Relaxed structures: I41md NbAs(001) on I4/m Hf5Te4(110)

10 cells of NbAs(001) on 4 of Hf5Te4(110), with [2-10] along [001]; the film is strained by −2.3% and −2.4% in the plane and +2.6% along its normal. The learned potential PET-MAD placed the film on the substrate, for up to three pairs of terminations. DFT then relaxed up to 6 Å on each side of the interface, with the rest of the substrate held and the rest of the film rigid, and the same atoms of each slab alone.

The interface (40 As, 40 Hf, 40 Nb and 32 Te atoms), relaxed in r2SCAN+rVV10:
152
Lattice="-7.5469 0 0 0 -15.0812 0 0 0 38.4" pbc="T T F"
Te -5.662 -9.242 6.861
Te -1.888 -9.242 6.861
Te -3.775 -1.701 6.861
Te -0.001 -1.701 6.861
Hf -5.664 -14.652 7.28
Hf -1.891 -14.652 7.28
Hf -3.777 -7.111 7.28
Hf -0.004 -7.111 7.28
Te -3.774 -12.519 7.58
Te -0.001 -12.519 7.58
Te -5.661 -4.979 7.58
Te -1.887 -4.979 7.58
Hf -3.774 -9.988 8.964
Hf 0 -9.988 8.964
Hf -5.66 -2.447 8.964
Hf -1.887 -2.447 8.964
Hf -5.664 -7.547 9.472
Hf -1.891 -7.547 9.472
Hf -3.777 -0.007 9.472
Hf -0.004 -0.007 9.472
Hf -5.66 -12.655 9.831
Hf -1.887 -12.655 9.831
Hf -3.773 -5.115 9.831
Hf 0 -5.115 9.831
Te -5.66 -10.077 11.184
Te -1.887 -10.077 11.184
Te -3.773 -2.537 11.184
Te 0 -2.537 11.184
Hf -3.773 -7.977 11.85
Hf 0 -7.977 11.85
Hf -5.66 -0.436 11.85
Hf -1.887 -0.436 11.85
Te -3.774 -13.32 11.959
Te 0 -13.32 11.959
Te -5.66 -5.779 11.959
Te -1.887 -5.779 11.959
Te -3.773 -9.302 14.427
Te 0 -9.302 14.427
Te -5.66 -1.761 14.427
Te -1.887 -1.761 14.427
Hf -3.773 -14.645 14.535
Hf 0 -14.645 14.535
Hf -5.66 -7.104 14.535
Hf -1.887 -7.104 14.535
Te -5.65 -12.496 15.014
Te -1.928 -12.52 15.148
Te -7.52 -4.985 15.196
Te -3.772 -4.974 15.166
Hf -5.556 -9.946 16.561
Hf -1.94 -9.946 16.578
Hf -3.839 -2.388 16.593
Hf -0.016 -2.409 16.617
Hf -1.894 -15.072 16.945
Hf -5.714 -15.048 16.934
Hf -3.705 -7.502 16.954
Hf -0.012 -7.514 16.955
Hf -7.477 -12.581 17.186
Hf -3.915 -12.546 17.282
Hf -1.883 -4.969 17.34
Hf -5.613 -4.951 17.391
Te -7.475 -10.16 18.704
Te -3.722 -10.055 18.944
Te -1.999 -2.469 18.893
Te -5.754 -2.398 18.96
Te -1.894 -13.082 19.158
Hf -5.645 -7.986 19.239
Hf -3.792 -0.186 19.311
Te -5.832 -13.222 19.414
Te -3.668 -5.789 19.435
Te -7.468 -5.749 19.435
Hf -1.662 -8.043 19.459
Hf -0.269 -0.313 19.575
Nb -4.681 -11.829 21.619
Nb -0.229 -10.215 21.584
Nb -0.168 -2.718 21.611
Nb -3.326 -8.793 21.657
Nb -1.719 -5.781 21.669
Nb -4.721 -4.285 21.699
Nb -3.158 -1.252 21.739
Nb -6.131 -14.789 21.781
Nb -1.656 -13.352 21.8
Nb -6.28 -7.275 21.797
As -6.965 -12.474 22.629
As -2.434 -11.03 22.608
As -5.546 -9.613 22.628
As -1.044 -8.048 22.624
As -2.438 -3.53 22.615
As -3.897 -14.041 22.707
As -3.995 -6.55 22.715
As -6.992 -4.967 22.669
As -5.45 -2.008 22.652
As -0.872 -0.51 22.66
Nb -5.471 -13.291 24.643
Nb -0.946 -11.795 24.622
Nb -3.971 -10.297 24.617
Nb -7.005 -8.782 24.614
Nb -0.948 -4.254 24.635
Nb -3.949 -2.762 24.637
Nb -6.962 -1.245 24.648
Nb -2.421 -14.818 24.659
Nb -2.459 -7.277 24.653
Nb -5.483 -5.747 24.651
As -0.173 -14.055 25.66
As -3.203 -12.547 25.66
As -6.234 -11.032 25.662
As -1.706 -9.54 25.656
As -4.735 -8.034 25.654
As -0.19 -6.519 25.66
As -3.209 -5.009 25.668
As -6.223 -3.497 25.67
As -1.692 -2.001 25.663
As -4.703 -0.485 25.66
Nb -3.961 -14.059 27.644
Nb -6.979 -12.551 27.644
Nb -2.451 -11.043 27.644
Nb -5.47 -9.534 27.644
Nb -0.942 -8.026 27.644
Nb -3.961 -6.518 27.644
Nb -6.979 -5.01 27.644
Nb -2.451 -3.502 27.644
Nb -5.47 -1.994 27.644
Nb -0.942 -0.486 27.644
As -6.225 -14.814 28.66
As -1.697 -13.306 28.66
As -4.716 -11.798 28.66
As -0.188 -10.29 28.66
As -3.206 -8.782 28.66
As -6.225 -7.273 28.66
As -1.697 -5.765 28.66
As -4.716 -4.257 28.66
As -0.188 -2.749 28.66
As -3.206 -1.241 28.66
Nb -0.188 -14.064 30.659
Nb -3.207 -12.556 30.659
Nb -6.225 -11.048 30.659
Nb -1.697 -9.539 30.659
Nb -4.716 -8.031 30.659
Nb -0.188 -6.523 30.659
Nb -3.207 -5.015 30.659
Nb -6.225 -3.507 30.659
Nb -1.697 -1.999 30.659
Nb -4.716 -0.491 30.659
As -2.454 -14.818 31.645
As -5.472 -13.31 31.645
As -0.944 -11.802 31.645
As -3.963 -10.294 31.645
As -6.982 -8.786 31.645
As -2.454 -7.277 31.645
As -5.472 -5.769 31.645
As -0.944 -4.261 31.645
As -3.963 -2.753 31.645
As -6.982 -1.245 31.645

The strained slab of I41md NbAs(001) alone (40 As and 40 Nb atoms), relaxed in r2SCAN+rVV10:
80
Lattice="-7.5469 0 0 0 -15.0812 0 0 0 23.04" pbc="T T F"
Nb -6.247 -14.794 6.544
Nb -1.719 -13.286 6.544
Nb -4.738 -11.778 6.544
Nb -0.209 -10.27 6.544
Nb -3.228 -8.762 6.544
Nb -6.247 -7.254 6.544
Nb -1.719 -5.745 6.544
Nb -4.738 -4.237 6.544
Nb -0.209 -2.729 6.544
Nb -3.228 -1.221 6.544
As -3.983 -14.04 7.435
As -7.002 -12.532 7.435
As -2.474 -11.024 7.435
As -5.492 -9.516 7.435
As -0.964 -8.008 7.435
As -3.983 -6.5 7.435
As -7.002 -4.991 7.435
As -2.474 -3.483 7.435
As -5.492 -1.975 7.435
As -0.964 -0.467 7.435
Nb -2.474 -14.794 9.43
Nb -5.492 -13.286 9.43
Nb -0.964 -11.778 9.43
Nb -3.983 -10.27 9.43
Nb -7.002 -8.761 9.43
Nb -2.474 -7.253 9.43
Nb -5.492 -5.745 9.43
Nb -0.965 -4.237 9.43
Nb -3.983 -2.729 9.43
Nb -7.002 -1.221 9.43
As -0.21 -14.04 10.447
As -3.229 -12.532 10.447
As -6.247 -11.024 10.447
As -1.719 -9.515 10.447
As -4.738 -8.007 10.447
As -0.21 -6.499 10.447
As -3.229 -4.991 10.447
As -6.247 -3.483 10.447
As -1.719 -1.975 10.447
As -4.738 -0.467 10.447
Nb -3.984 -14.039 12.418
Nb -7.003 -12.531 12.418
Nb -2.474 -11.023 12.418
Nb -5.493 -9.515 12.418
Nb -0.965 -8.007 12.418
Nb -3.984 -6.499 12.418
Nb -7.003 -4.991 12.418
Nb -2.474 -3.483 12.418
Nb -5.493 -1.974 12.418
Nb -0.965 -0.466 12.418
As -6.248 -14.794 13.435
As -1.72 -13.286 13.435
As -4.739 -11.778 13.435
As -0.211 -10.27 13.435
As -3.229 -8.762 13.435
As -6.248 -7.254 13.435
As -1.72 -5.746 13.435
As -4.739 -4.238 13.435
As -0.211 -2.73 13.435
As -3.229 -1.221 13.435
Nb -0.211 -14.044 15.434
Nb -3.23 -12.536 15.434
Nb -6.248 -11.028 15.434
Nb -1.72 -9.52 15.434
Nb -4.739 -8.012 15.434
Nb -0.211 -6.504 15.434
Nb -3.23 -4.996 15.434
Nb -6.248 -3.487 15.434
Nb -1.72 -1.979 15.434
Nb -4.739 -0.471 15.434
As -2.477 -14.798 16.419
As -5.495 -13.29 16.419
As -0.967 -11.782 16.419
As -3.986 -10.274 16.419
As -7.005 -8.766 16.419
As -2.477 -7.258 16.419
As -5.495 -5.75 16.419
As -0.967 -4.242 16.419
As -3.986 -2.733 16.419
As -7.005 -1.225 16.419
